Relaxed structures from a DFT study of these cases:
- Al on Ga's site with added H near the interface of amorphous HfO2 on amorphous InGa3Zn2O8
- Al on Ga's site near the interface of amorphous HfO2 on amorphous InGa3Zn2O8

They can include metastable forms and reference structures, such as a clean host or a free molecule. Learned potentials proposed many of the starting structures, and made any amorphous part.

A periodic cell (Ga30HHf40In10O160Zn20, net moment 1 μB), relaxed in HSE06:
261
Lattice="11 0 0 0 11 0 0 0 25.96" pbc="T T T"
Ga 0.848 4.851 0.166
O 0.625 1.336 0.369
Ga 1.795 9.363 0.548
O 4.262 10.996 0.647
O 4.495 5.751 0.723
O 0.486 8.09 0.823
O 10.263 5.846 0.925
O 3.429 8.465 0.899
Zn 4.764 1.892 0.985
In 9.741 2.443 1.089
O 7.71 9.968 1.281
O 1.81 5.518 1.647
Zn 7.292 0.86 1.67
O 7.169 5.857 1.695
Zn 7.074 7.974 1.76
In 9.78 9.811 1.809
O 1.039 10.378 1.933
Ga 1.395 1.292 2.118
O 6.225 2.625 2.124
Zn 5.695 4.579 2.081
Ga 4.48 9.779 2.074
O 3.143 2.028 2.169
Ga 0.497 6.783 2.247
O 9.015 7.785 2.329
O 0.575 3.027 2.359
O 9.335 0.862 2.454
O 8.915 3.744 2.544
Ga 8.883 5.633 2.522
In 3.451 6.764 2.452
Zn 2.593 3.846 2.66
O 5.209 8.079 2.836
O 5.761 0.057 2.934
O 1.708 7.863 3.12
O 4.199 4.893 3.349
O 10.588 5.803 3.536
O 3.335 10.17 3.468
Zn 7.561 2.88 3.606
Zn 4.031 1.018 3.685
Ga 1.497 9.664 3.717
Ga 0.123 4.061 3.851
O 10.297 9.647 3.95
O 1.163 0.768 4.063
O 8.175 6.077 4.282
Ga 6.773 10.679 4.396
In 10.082 0.788 4.486
O 1.863 4.202 4.544
In 9.057 7.972 4.483
Ga 5.469 7.905 4.67
O 7.105 8.916 4.651
O 8.03 0.986 4.927
O 3.407 6.85 4.857
O 10.217 2.965 5.016
O 6.587 3.602 5.055
Ga 3.403 5.025 5.13
O 3.696 1.91 5.303
Ga 7.197 5.224 5.535
O 1.591 9.297 5.57
O 5.884 6.48 5.707
O 5.867 0.292 5.879
In 1.859 1.316 6.001
Zn 5.071 2.935 6.125
Ga 2.716 7.991 6.08
O 4.526 8.716 6.221
O 9.707 7.939 6.456
O 10.784 0.343 6.565
Ga 7.427 1.115 6.743
Zn 0.017 9.342 6.702
Ga 10.412 3.432 6.773
O 4.037 4.531 6.808
Ga 4.617 10.448 6.851
O 7.949 5.193 7.242
O 10.539 5.181 7.248
O 1.021 2.696 7.308
O 2.982 0.04 7.381
Zn 5.63 7.314 7.385
O 6.317 2.346 7.555
O 9.071 2.354 7.576
Ga 9.14 6.605 7.588
O 2.04 7.443 7.703
O 8.268 10.796 7.822
Ga 9.891 0.684 8.195
O 7.395 7.626 8.226
Zn 0.921 5.905 8.262
O 5.758 10.223 8.317
In 7.704 3.652 8.675
Ga 4.151 4.747 8.716
O 0.425 9.804 8.681
Ga 7.525 9.368 8.833
O 4.532 6.717 8.864
Ga 2.213 10.358 8.914
Zn 1.689 2.677 9.028
H 5.42 10.765 9.056
Zn 5.393 1.978 9.229
O 3.694 2.95 9.161
O 10.197 6.894 9.208
Ga 2.828 7.407 9.441
O 5.956 4.643 9.492
O 2.376 5.477 9.59
O 3.43 9.183 9.672
O 1.906 0.8 9.974
O 9.852 1.015 10.039
Ga 10.734 8.674 10.009
O 7.114 2.136 10.148
In 6.313 6.642 10.149
O 8.955 9.315 10.135
O 4.754 0.572 10.418
O 6.399 8.9 10.434
O 8.857 4.184 10.456
O 1.33 7.807 10.616
Ga 9.552 5.889 10.688
O 1.116 3.165 10.782
Ga 4.786 9.786 10.851
Ga 8.252 0.968 11.012
Zn 0.422 0.43 11.116
In 3.298 1.958 11.165
O 8.119 6.876 11.151
Ga 1.855 4.819 11.408
Zn 7.326 3.542 11.642
O 3.536 3.991 11.707
O 10.974 5.337 11.703
Ga 7.927 8.831 11.669
O 5.109 6.686 11.864
O 0.09 9.594 11.853
In 10.315 3.131 12.056
O 7.625 10.712 12.198
O 8.4 2.095 12.514
Ga 4.726 5.059 12.514
Ga 1.136 8.031 12.499
O 4.617 9.408 12.562
O 0.066 1.283 12.838
O 2.116 6.32 12.823
O 2.93 0.965 12.927
O 6.22 4.128 13.002
Zn 5.753 7.977 13.26
O 1.293 3.726 13.36
O 10.611 7.414 13.435
O 7.637 8.26 13.362
Zn 10.42 10.408 13.477
Zn 3.426 10.214 13.719
O 9.71 4.196 13.811
Hf 0.251 5.519 13.876
Hf 7.43 0.79 14.105
Hf 1.644 1.96 14.1
O 2.125 8.618 14.055
O 4.287 5.252 14.357
Zn 8.954 7.499 14.547
O 5.767 2.019 14.729
Hf 3.177 6.926 14.721
O 8.943 10.675 14.724
O 4.932 7.913 15.005
Hf 5.689 4.005 15.067
O 0.529 10.731 15.074
O 8.518 2.122 15.335
O 6.134 10.607 15.293
O 1.659 5.685 15.367
O 3.108 2.488 15.496
O 7.291 5.037 15.606
O 10.069 5.936 15.617
O 3.272 10.61 15.587
O 0.503 2.126 15.766
Hf 9.104 4.092 15.804
Hf 9.98 0.835 16.102
Hf 4.63 0.978 16.134
O 7.963 7.897 16.158
Hf 1.555 9.432 16.204
Hf 6.169 8.85 16.459
O 2.716 7.678 16.61
O 10.992 8.079 16.729
O 10.952 4.08 17.032
O 5.396 3.942 17.058
Hf 0.664 6.166 17.082
Hf 1.854 2.971 17.158
O 10.117 10.365 17.496
O 5.962 1.198 17.628
O 5.493 7.173 17.58
O 8.441 4.257 17.721
Hf 6.84 5.595 17.826
Hf 9.133 8.478 17.758
O 3.506 1.848 17.887
O 9.549 1.814 17.874
O 4.938 9.7 17.931
O 7.487 9.675 17.923
O 2.137 10.06 17.936
O 2.165 4.817 18.005
Hf 3.684 8.063 18.455
O 1.069 1.765 18.565
O 8.241 6.825 18.683
Hf 5.277 2.818 18.822
Hf 10.063 3.629 18.898
O 10.751 5.74 18.907
O 1.662 7.498 19.001
Hf 6.41 10.926 19.232
Hf 10.079 0.404 19.251
Hf 2.676 0.486 19.329
O 6.099 4.725 19.449
O 10.135 8.419 19.552
O 3.832 6.416 19.666
O 6.916 2.075 19.809
Hf 1.778 5.61 19.924
O 4.629 0.927 19.99
O 3.274 9.402 20.101
O 8.368 10.794 20.114
O 0.777 10.776 20.185
O 0.733 3.883 20.314
O 8.869 4.506 20.272
O 9.881 2.063 20.441
O 4.183 3.432 20.439
Hf 9.458 6.488 20.45
Hf 0.964 8.759 20.517
O 6.143 9.745 20.934
O 2.367 1.589 21.131
Hf 4.724 5.314 21.196
Hf 7.58 3.276 21.277
O 0.406 6.776 21.267
O 8.057 7.679 21.319
Hf 0.562 2.272 21.522
O 2.65 5.586 21.748
Hf 8.108 9.622 21.803
Hf 4.375 9.046 21.874
O 10.273 9.461 21.93
Hf 4.203 2.006 22.01
O 6.622 4.913 21.992
O 5.28 7.179 22.004
O 2.278 8.431 22.142
O 6.213 2.153 22.504
O 9.12 5.72 22.482
O 4.233 10.964 22.525
O 8.685 2.807 22.907
O 4.227 3.97 22.903
Hf 7.222 6.686 22.947
O 0.469 3.46 23.113
Hf 1.624 6.763 23.074
O 0.424 0.931 23.226
O 7.157 8.724 23.459
O 8.671 10.744 23.479
Hf 10.666 10.145 23.737
Hf 9.661 4.352 23.835
O 3.158 1.71 24.013
O 0.333 8.201 23.965
O 4.256 8.924 24.012
Hf 7.088 2.22 24.4
O 3.091 6.361 24.403
O 0.291 5.786 24.491
O 5.775 5.973 24.462
Hf 3.914 10.859 24.556
O 6.075 0.321 24.694
Hf 1.262 2.178 24.66
O 8.435 6.663 24.734
Hf 4.129 4.492 24.785
O 1.911 10.296 24.947
O 8.015 3.967 25
Hf 7.491 9.947 25.122
O 5.411 3.016 25.397
Hf 10.179 7.357 25.381
Hf 4.616 7.459 25.36
O 10.659 3.495 25.512
O 2.314 3.825 25.459
O 9.599 9.418 25.483
Zn 7.209 5.508 25.792
O 8.216 1.334 25.87
O 6.262 8.404 25.957

A periodic cell (Ga30HHf40In10O160Zn20, charge -1), relaxed in HSE06:
261
Lattice="11 0 0 0 11 0 0 0 25.96" pbc="T T T"
O 6.29 8.373 0.008
Ga 0.834 4.85 0.179
O 0.604 1.323 0.364
O 4.318 0.024 0.635
O 4.394 5.839 0.648
Ga 1.776 9.328 0.554
O 0.563 7.969 0.759
O 3.45 8.51 0.872
Zn 4.778 1.93 1.016
O 10.236 5.826 0.954
In 9.708 2.431 1.092
O 7.654 9.984 1.309
Zn 7.251 0.845 1.711
O 1.795 5.446 1.682
O 7.101 5.763 1.787
Zn 7.02 7.933 1.802
In 9.702 9.834 1.831
O 0.919 10.331 1.912
Ga 1.374 1.25 2.117
O 3.117 2.009 2.149
Ga 4.461 9.769 2.057
O 6.293 2.506 2.211
Ga 0.522 6.743 2.253
O 8.974 7.777 2.288
O 0.544 2.968 2.378
In 3.49 6.702 2.438
O 9.287 0.895 2.509
Ga 8.881 5.649 2.517
O 8.962 3.749 2.599
Zn 2.557 3.797 2.698
Zn 5.916 4.402 2.672
O 5.185 8.061 2.857
O 5.704 0.001 3.006
O 1.752 7.847 3.053
O 3.222 10.229 3.329
O 4.154 4.837 3.375
O 10.585 5.811 3.554
Zn 4.023 0.994 3.675
Zn 7.782 2.724 3.742
Ga 1.468 9.623 3.685
Ga 0.055 4.034 3.834
O 10.202 9.646 3.938
O 1.138 0.728 4.079
O 8.165 6.116 4.268
In 10.082 0.747 4.542
In 9.041 7.977 4.501
Ga 6.707 10.685 4.481
O 1.79 4.151 4.571
O 7.119 8.935 4.626
Ga 5.448 7.975 4.714
O 6.482 3.765 4.761
O 3.338 6.763 4.886
O 8.015 1.012 4.964
O 10.165 2.956 5.043
O 3.687 2.004 5.216
Ga 3.325 4.968 5.178
Ga 7.177 5.27 5.514
O 1.42 9.149 5.482
O 5.909 6.562 5.773
O 4.336 8.939 5.861
O 5.857 0.335 5.964
In 1.933 1.247 5.984
Ga 2.716 8.026 6.032
Zn 5.115 2.928 6.059
O 9.67 7.909 6.495
O 10.728 0.285 6.582
Ga 7.402 1.081 6.806
Ga 10.485 3.407 6.796
O 4.067 4.488 6.823
Zn 0.001 9.301 6.753
O 8.078 5.064 7.103
Ga 4.765 10.336 7.082
O 2.899 10.848 7.233
O 1.08 2.607 7.3
O 10.645 5.147 7.314
O 6.412 2.487 7.444
Zn 5.802 7.356 7.477
O 9.167 2.357 7.628
Ga 9.221 6.509 7.616
O 2.13 7.489 7.717
O 6.045 9.206 7.79
O 8.227 10.833 7.938
Ga 9.891 0.678 8.222
Zn 1.01 5.955 8.308
H 5.012 0.322 8.387
O 7.654 7.294 8.466
In 7.748 3.649 8.641
Ga 4.247 4.711 8.742
O 0.457 9.805 8.693
Ga 7.592 9.194 8.787
O 4.619 6.65 8.894
Ga 2.254 10.35 8.862
Zn 1.804 2.65 9.015
Zn 5.422 1.711 9.134
O 3.794 2.926 9.191
O 10.34 6.876 9.247
Ga 2.961 7.44 9.437
O 6.056 4.614 9.578
O 2.44 5.491 9.611
O 3.569 9.248 9.578
O 2.027 0.785 9.968
O 7.179 2.08 10.02
Ga 10.817 8.671 10.029
O 9.921 0.995 10.058
O 9.029 9.258 10.115
In 6.407 6.616 10.207
O 8.888 4.205 10.434
O 6.472 8.931 10.429
O 1.471 7.88 10.624
O 1.114 3.163 10.732
Ga 9.593 5.909 10.692
O 4.963 0.72 10.835
Ga 4.891 9.904 10.788
Ga 8.288 0.967 10.975
Zn 0.524 0.459 11.113
In 3.388 1.975 11.22
O 8.193 6.868 11.275
Ga 1.864 4.802 11.377
Zn 7.227 3.509 11.505
O 3.537 4.004 11.729
O 0.02 5.348 11.697
Ga 7.989 8.836 11.665
O 5.151 6.682 11.868
O 0.152 9.614 11.86
In 10.286 3.159 12.01
O 7.748 10.709 12.192
O 8.354 2.137 12.462
Ga 4.731 5.074 12.522
Ga 1.197 8.055 12.506
O 4.553 9.348 12.46
O 0.014 1.311 12.803
O 2.154 6.339 12.847
O 2.84 0.945 12.931
O 6.226 4.115 12.958
Zn 5.754 8.03 13.227
O 1.3 3.731 13.334
O 10.643 7.428 13.413
O 7.638 8.315 13.376
Zn 10.418 10.441 13.452
Zn 3.477 10.232 13.672
O 9.735 4.214 13.797
Hf 0.285 5.533 13.862
Hf 7.44 0.814 14.073
Hf 1.579 1.956 14.092
O 2.14 8.638 14.084
O 4.326 5.262 14.374
Zn 8.958 7.502 14.521
O 5.752 2.031 14.7
Hf 3.199 6.934 14.727
O 8.957 10.707 14.716
Hf 5.759 4.024 15.03
O 4.946 7.942 14.988
O 0.557 10.808 15.064
O 8.493 2.148 15.319
O 6.152 10.633 15.282
O 1.679 5.686 15.375
O 3.044 2.453 15.494
O 7.339 5.069 15.575
O 10.091 5.965 15.601
O 3.331 10.595 15.561
O 0.415 2.209 15.746
Hf 9.147 4.108 15.789
Hf 9.96 0.863 16.105
Hf 4.623 1.015 16.115
O 7.97 7.926 16.146
Hf 1.584 9.468 16.166
Hf 6.175 8.872 16.448
O 2.718 7.691 16.613
O 0.005 8.123 16.711
O 5.427 3.93 17.019
O 10.956 4.126 17.049
Hf 1.832 3.004 17.144
Hf 0.679 6.211 17.078
O 10.108 10.395 17.499
O 5.941 1.199 17.63
O 5.489 7.177 17.555
O 8.445 4.277 17.697
Hf 9.136 8.503 17.746
Hf 6.843 5.611 17.811
O 9.521 1.837 17.882
O 3.496 1.898 17.889
O 7.491 9.697 17.924
O 2.16 10.111 17.899
O 2.17 4.841 18.009
O 4.957 9.689 17.965
O 1.048 1.792 18.539
Hf 3.685 8.076 18.453
O 8.234 6.847 18.669
Hf 5.27 2.839 18.815
Hf 10.047 3.652 18.894
O 10.741 5.772 18.898
O 1.651 7.522 18.988
Hf 6.389 10.933 19.241
Hf 10.053 0.422 19.258
Hf 2.655 0.522 19.32
O 6.073 4.753 19.42
O 10.122 8.445 19.548
O 3.823 6.448 19.681
O 6.9 2.09 19.812
Hf 1.759 5.633 19.918
O 4.607 0.937 19.987
O 3.24 9.417 20.101
O 8.35 10.807 20.131
O 0.766 10.791 20.157
O 0.707 3.91 20.311
O 8.838 4.522 20.252
O 4.189 3.45 20.448
Hf 9.442 6.502 20.439
O 9.86 2.084 20.457
Hf 0.955 8.78 20.517
O 6.134 9.764 20.969
O 2.336 1.636 21.127
Hf 4.701 5.333 21.214
Hf 7.574 3.281 21.29
O 0.389 6.798 21.253
O 8.042 7.688 21.317
Hf 0.533 2.32 21.546
O 2.621 5.593 21.741
Hf 8.107 9.623 21.817
Hf 4.347 9.066 21.878
O 10.27 9.497 21.927
Hf 4.177 2.031 22.021
O 6.606 4.918 21.982
O 5.274 7.197 22.025
O 2.247 8.446 22.156
O 6.193 2.166 22.506
O 9.111 5.716 22.456
O 4.189 10.987 22.52
O 4.208 3.993 22.922
O 8.644 2.852 22.952
Hf 7.226 6.671 22.96
O 0.418 3.49 23.139
Hf 1.587 6.768 23.075
O 0.411 0.941 23.228
O 7.237 8.685 23.512
O 8.673 10.743 23.5
Hf 10.656 10.152 23.751
Hf 9.588 4.416 23.917
O 3.125 1.72 24.018
O 0.253 8.188 23.95
O 4.265 8.96 23.997
O 3.089 6.393 24.343
Hf 7.067 2.205 24.412
O 0.278 5.793 24.521
O 5.785 5.963 24.467
Hf 3.891 10.875 24.566
O 6.064 0.312 24.652
Hf 1.231 2.198 24.664
O 8.464 6.454 24.745
Hf 4.112 4.519 24.821
O 1.892 10.276 24.958
O 7.997 3.897 25.116
Hf 7.478 9.968 25.154
Hf 4.615 7.474 25.343
O 5.39 3.019 25.412
Hf 10.141 7.353 25.41
O 10.639 3.495 25.536
O 2.293 3.838 25.452
O 9.585 9.404 25.531
O 8.201 1.269 25.866
Zn 7.097 5.417 25.879

A periodic cell (Ga30HHf40In10O160Zn20, net moment 1 μB), relaxed in HSE06:
261
Lattice="11 0 0 0 11 0 0 0 25.96" pbc="T T T"
Ga 0.836 4.858 0.176
O 0.583 1.322 0.353
Ga 1.782 9.329 0.563
O 4.307 10.986 0.644
O 4.473 5.748 0.739
O 0.563 7.981 0.763
O 10.227 5.835 0.944
O 3.434 8.459 0.919
Zn 4.729 1.896 0.978
In 9.691 2.448 1.083
O 7.638 9.981 1.304
Zn 7.233 0.867 1.702
O 1.784 5.482 1.685
O 7.142 5.849 1.699
Zn 7.048 7.961 1.772
In 9.702 9.846 1.825
O 0.921 10.343 1.906
Ga 1.342 1.264 2.103
O 3.089 2.008 2.136
O 6.198 2.609 2.134
Zn 5.66 4.574 2.097
Ga 4.462 9.77 2.085
Ga 0.468 6.758 2.253
O 9.006 7.8 2.317
O 0.517 2.989 2.363
O 9.269 0.886 2.477
Ga 8.851 5.635 2.527
In 3.425 6.743 2.505
O 8.889 3.746 2.569
Zn 2.552 3.814 2.667
O 5.195 8.072 2.859
O 5.707 0.056 3.015
O 1.664 7.862 3.115
O 4.161 4.842 3.356
O 3.22 10.216 3.357
Zn 7.523 2.91 3.626
O 10.544 5.793 3.556
Zn 3.975 1.013 3.67
Ga 1.422 9.66 3.698
Ga 0.071 4.038 3.844
O 10.222 9.666 3.958
O 1.108 0.746 4.061
O 8.091 6.121 4.264
In 10.036 0.797 4.501
In 9.034 7.977 4.489
Ga 6.707 10.727 4.493
O 1.806 4.14 4.551
Ga 5.499 7.964 4.691
O 7.12 8.973 4.668
O 3.308 6.747 4.851
O 7.997 1.022 4.971
O 10.183 2.955 5.036
O 6.501 3.673 5.015
Ga 3.347 4.948 5.15
O 3.649 1.946 5.263
O 1.494 9.264 5.532
Ga 7.135 5.272 5.552
O 5.894 6.596 5.819
O 4.356 8.871 5.88
O 5.853 0.355 6.008
In 1.867 1.229 5.989
Ga 2.689 7.999 5.999
Zn 5.064 2.888 6.118
O 9.696 7.896 6.464
O 10.73 0.299 6.571
Zn 10.987 9.309 6.718
Ga 7.449 1.144 6.798
Ga 10.437 3.405 6.787
O 4.032 4.487 6.818
Ga 4.704 10.332 6.975
O 8.045 5.1 7.16
O 1.02 2.595 7.312
O 10.607 5.139 7.297
O 2.98 10.944 7.325
O 6.352 2.423 7.549
Zn 5.722 7.492 7.48
O 9.093 2.333 7.593
Ga 9.185 6.54 7.612
O 2.099 7.47 7.684
O 8.22 10.826 7.921
O 5.867 9.37 7.999
Ga 9.891 0.663 8.213
Zn 0.98 5.94 8.265
O 7.596 7.411 8.388
H 4.935 0.257 8.742
In 7.731 3.663 8.674
Ga 4.227 4.744 8.715
O 0.445 9.795 8.678
Ga 7.566 9.257 8.807
O 4.59 6.688 8.882
Ga 2.233 10.344 8.89
Zn 1.774 2.678 8.997
Zn 5.433 1.846 9.178
O 3.766 2.951 9.181
O 10.298 6.87 9.225
Ga 2.907 7.416 9.416
O 6.022 4.643 9.523
O 2.419 5.485 9.578
O 3.486 9.206 9.632
O 1.966 0.792 9.952
O 9.907 1.01 10.04
Ga 10.791 8.656 10.013
O 7.155 2.124 10.119
O 9.021 9.285 10.124
In 6.401 6.626 10.173
O 8.898 4.194 10.433
O 6.484 8.902 10.451
O 4.83 0.639 10.604
O 1.413 7.827 10.611
Ga 9.605 5.891 10.696
O 1.194 3.159 10.765
Ga 4.876 9.807 10.758
Ga 8.299 0.979 10.997
Zn 0.486 0.42 11.101
In 3.297 2.01 11.184
O 8.194 6.862 11.23
Ga 1.9 4.843 11.376
Zn 7.347 3.538 11.611
O 3.568 4.027 11.716
O 0.029 5.313 11.695
Ga 8.001 8.835 11.673
O 5.174 6.692 11.865
O 0.139 9.591 11.852
In 10.366 3.135 12.06
O 7.708 10.721 12.194
O 8.443 2.117 12.492
Ga 4.772 5.077 12.519
Ga 1.189 8.035 12.496
O 4.636 9.402 12.477
O 0.088 1.274 12.808
O 2.157 6.317 12.822
O 2.942 0.969 12.921
O 6.255 4.121 12.988
Zn 5.789 8.024 13.234
O 1.304 3.692 13.372
O 10.655 7.405 13.411
O 7.676 8.301 13.375
Zn 10.447 10.417 13.465
Zn 3.497 10.219 13.674
O 9.737 4.214 13.802
Hf 0.299 5.514 13.872
O 2.166 8.626 14.048
Hf 7.465 0.793 14.097
Hf 1.649 1.919 14.118
O 4.333 5.263 14.362
Zn 8.985 7.491 14.535
O 5.792 2.023 14.717
Hf 3.217 6.934 14.72
O 8.984 10.688 14.723
O 4.964 7.939 14.983
Hf 5.737 4.011 15.054
O 0.58 10.778 15.056
O 8.538 2.133 15.329
O 6.173 10.617 15.288
O 1.696 5.692 15.37
O 3.112 2.476 15.495
O 7.328 5.053 15.594
O 10.102 5.954 15.605
O 3.324 10.608 15.551
O 0.496 2.155 15.776
Hf 9.14 4.106 15.794
Hf 9.997 0.849 16.111
Hf 4.651 0.996 16.122
O 7.989 7.91 16.15
Hf 1.598 9.452 16.179
Hf 6.196 8.855 16.455
O 2.747 7.693 16.604
O 0.024 8.104 16.712
O 5.428 3.931 17.043
O 10.97 4.104 17.034
Hf 0.689 6.189 17.079
Hf 1.869 2.992 17.154
O 10.135 10.378 17.499
O 5.968 1.192 17.632
O 5.509 7.168 17.561
O 8.46 4.263 17.706
Hf 9.156 8.489 17.749
Hf 6.859 5.597 17.822
O 9.553 1.82 17.884
O 3.52 1.868 17.885
O 4.968 9.687 17.95
O 7.51 9.682 17.925
O 2.173 10.098 17.904
O 2.181 4.835 18.009
Hf 3.703 8.066 18.454
O 1.081 1.797 18.562
O 8.253 6.835 18.674
Hf 5.288 2.823 18.821
Hf 10.076 3.636 18.893
O 10.762 5.756 18.901
O 1.672 7.512 18.991
Hf 6.409 10.921 19.238
Hf 10.07 0.405 19.263
Hf 2.674 0.509 19.323
O 6.1 4.734 19.439
O 10.143 8.432 19.551
O 3.841 6.426 19.671
O 6.919 2.078 19.814
Hf 1.779 5.624 19.925
O 4.626 0.928 19.994
O 3.267 9.401 20.101
O 8.363 10.798 20.127
O 0.785 10.777 20.16
O 0.731 3.903 20.321
O 8.864 4.508 20.251
O 4.19 3.436 20.439
Hf 9.461 6.491 20.439
O 9.885 2.07 20.452
Hf 0.974 8.769 20.518
O 6.144 9.751 20.956
O 2.356 1.608 21.134
Hf 4.721 5.316 21.199
Hf 7.589 3.278 21.28
O 0.408 6.79 21.263
O 8.062 7.685 21.317
Hf 0.556 2.301 21.538
O 2.648 5.6 21.751
Hf 8.114 9.624 21.815
Hf 4.367 9.048 21.879
O 10.274 9.497 21.93
Hf 4.196 2.006 22.012
O 6.616 4.909 21.992
O 5.287 7.182 22.008
O 2.271 8.44 22.158
O 9.119 5.705 22.447
O 6.207 2.155 22.5
O 4.207 10.963 22.528
O 8.668 2.829 22.932
O 4.213 3.968 22.905
Hf 7.225 6.679 22.938
O 0.442 3.478 23.133
Hf 1.611 6.769 23.081
O 0.426 0.935 23.23
O 7.205 8.701 23.487
O 8.672 10.746 23.502
Hf 10.658 10.155 23.75
Hf 9.622 4.391 23.876
O 0.284 8.199 23.948
O 3.14 1.708 24.029
O 4.271 8.921 24.02
Hf 7.075 2.207 24.4
O 3.084 6.367 24.405
O 0.288 5.792 24.507
O 5.765 5.962 24.466
Hf 3.898 10.855 24.562
O 6.062 0.313 24.664
Hf 1.24 2.194 24.666
O 8.468 6.534 24.707
Hf 4.116 4.492 24.786
O 1.911 10.272 24.969
O 8.007 3.92 25.064
Hf 7.473 9.959 25.14
O 5.393 3.01 25.399
Hf 10.162 7.359 25.393
Hf 4.609 7.454 25.376
O 10.645 3.503 25.529
O 2.301 3.832 25.467
O 9.584 9.406 25.527
Zn 7.177 5.48 25.799
O 8.185 1.294 25.879
O 6.282 8.37 25.95
